Relaxed structures: In0.4375Ga0.5625As/AlAs on In0.25Al0.75As(001)

Each layer is strained to the substrate's lattice, and an alloy is one quasirandom cell.

A superlattice of the two layers (Al24As48Ga14In10), relaxed in r2SCAN:
96
Lattice="8.1614 0 0 0 8.1614 0 0 0 34.4088" pbc="T T T"
Ga 4.096 4.097 0.768
In 8.138 4.096 0.792
Ga 4.097 8.145 0.809
In 8.139 8.147 0.799
As 2.147 4.163 2.227
As 6.027 0.006 2.339
As 6.006 4.079 2.302
As 2.129 8.079 2.265
Ga 6.06 2.061 3.726
Ga 2.094 6.103 3.703
Ga 6.07 6.106 3.706
In 2.086 2.057 3.757
As 8.16 6.038 5.032
As 8.042 2.134 5.157
As 4.085 6.12 5.165
As 4.191 2.038 5.291
Ga 4.11 4.117 6.604
Ga 8.117 4.125 6.584
Ga 4.121 8.122 6.612
In 8.123 8.128 6.61
As 2.043 4.085 7.927
As 2.151 0.003 8.025
As 6.101 4.186 8.047
As 6.01 8.058 8.146
In 2.115 2.071 9.593
In 6.062 2.067 9.599
In 2.103 6.096 9.59
Ga 6.061 6.096 9.59
As 8.056 6.116 10.969
As 0.009 2.043 11.092
As 4.191 6.094 11.194
As 4.09 2.058 11.319
In 8.122 4.121 12.626
Ga 4.124 8.12 12.64
In 8.123 8.118 12.617
Ga 4.123 4.115 12.678
As 2.125 4.197 14.078
As 2.132 8.041 14.061
As 6.04 4.082 14.207
As 6.034 8.157 14.19
In 2.07 2.034 15.531
Ga 6.081 2.036 15.591
Ga 2.079 6.123 15.573
Ga 6.088 6.123 15.591
As 8.078 2.036 17.02
As 0.006 6.124 16.951
As 4.079 6.122 17.025
As 4.157 2.038 17.095
Al 4.094 4.094 18.426
Al 8.146 4.094 18.375
Al 4.094 8.145 18.429
Al 8.146 8.146 18.381
As 2.027 4.081 19.777
As 6.133 4.098 19.808
As 6.133 8.142 19.811
As 2.028 8.16 19.779
Al 2.034 2.04 21.174
Al 6.127 2.04 21.18
Al 2.033 6.12 21.177
Al 6.128 6.119 21.211
As 0.002 2.04 22.575
As 4.079 2.04 22.566
As 0.008 6.12 22.587
As 4.073 6.12 22.577
Al 0.003 0.002 23.969
Al 4.078 0.002 23.967
Al 0.003 4.078 23.969
Al 4.078 4.078 23.967
As 2.038 0.001 25.361
As 6.124 0 25.357
As 2.038 4.079 25.36
As 6.124 4.08 25.356
Al 6.128 2.041 26.749
Al 2.035 2.041 26.75
Al 2.035 6.12 26.751
Al 6.127 6.12 26.75
As 4.08 2.041 28.123
As 4.081 6.12 28.127
As 0.002 2.042 28.154
As 0.001 6.12 28.159
Al 4.079 0.003 29.509
Al 4.08 4.078 29.512
Al 0.003 0.003 29.552
Al 0.003 4.078 29.558
As 2.066 0.003 30.926
As 6.098 0.009 30.914
As 2.068 4.079 30.933
As 6.096 4.073 30.921
Al 2.079 2.037 32.329
Al 6.084 2.037 32.324
Al 2.081 6.125 32.32
Al 6.088 6.125 32.289
As 8.161 2.038 33.617
As 8.15 6.124 33.585
As 4.083 2.032 33.793
As 4.103 6.131 33.76
